Relaxed surfaces of BaRh2B2 (I4/mmm)

Miller indices refer to the conventional cell with roughly a = 3.9 Å, c = 11.4 Å. A slab's termination, or an adsorbate's site, needn't be the most stable one. Unless it was free, the lattice is the bulk crystal's, which may come from another functional.

A (001) slab with Ba beyond the crystal's formula (4 B, 3 Ba and 4 Rh atoms), relaxed in r2SCAN:
11
Lattice="3.91 0 0 0 3.91 0 0 0 27.2475" pbc="T T F"
Ba 0 0 8.068
B 1.955 1.955 9.91
Rh 1.955 0 10.75
Rh 0 1.955 10.75
B 0 0 11.534
Ba 1.955 1.955 13.624
B 0 0 15.713
Rh 1.955 0 16.497
Rh 0 1.955 16.497
B 1.955 1.955 17.337
Ba 0 0 19.18

A (001) slab (8 B, 4 Ba and 8 Rh atoms), relaxed in r2SCAN:
20
Lattice="5.5295 0 0 0 5.5295 0 0 0 27.2475" pbc="T T F"
Ba 0 0 8.194
B 2.765 0 10.042
B 0 2.765 10.042
Rh 1.39 1.39 10.747
Rh 4.14 1.39 10.747
Rh 1.39 4.14 10.747
Rh 4.14 4.14 10.747
B 0 0 11.509
B 2.765 2.765 11.571
Ba 2.765 0 13.624
Ba 0 2.765 13.624
B 0 0 15.738
B 2.765 2.765 15.676
Rh 1.39 1.39 16.5
Rh 4.14 1.39 16.5
Rh 1.39 4.14 16.5
Rh 4.14 4.14 16.5
B 2.765 0 17.205
B 0 2.765 17.205
Ba 0 0 19.054

A (001) slab with Ba3Rh2 beyond the crystal's formula (6 B, 6 Ba and 8 Rh atoms), relaxed in r2SCAN:
20
Lattice="5.5295 0 0 0 5.5295 0 0 0 27.2475" pbc="T T F"
Ba 0 0 8.358
Ba 2.765 2.765 8.358
B 0 2.765 10.264
Rh 1.39 1.375 10.785
Rh 4.14 1.375 10.785
Rh 1.39 4.155 10.785
Rh 4.14 4.155 10.785
B 0 0 11.547
B 2.765 2.765 11.547
Ba 2.765 0 13.624
Ba 0 2.765 13.624
B 0 0 15.7
B 2.765 2.765 15.7
Rh 1.39 1.375 16.462
Rh 4.14 1.375 16.462
Rh 1.39 4.155 16.462
Rh 4.14 4.155 16.462
B 0 2.765 16.984
Ba 0 0 18.889
Ba 2.765 2.765 18.889
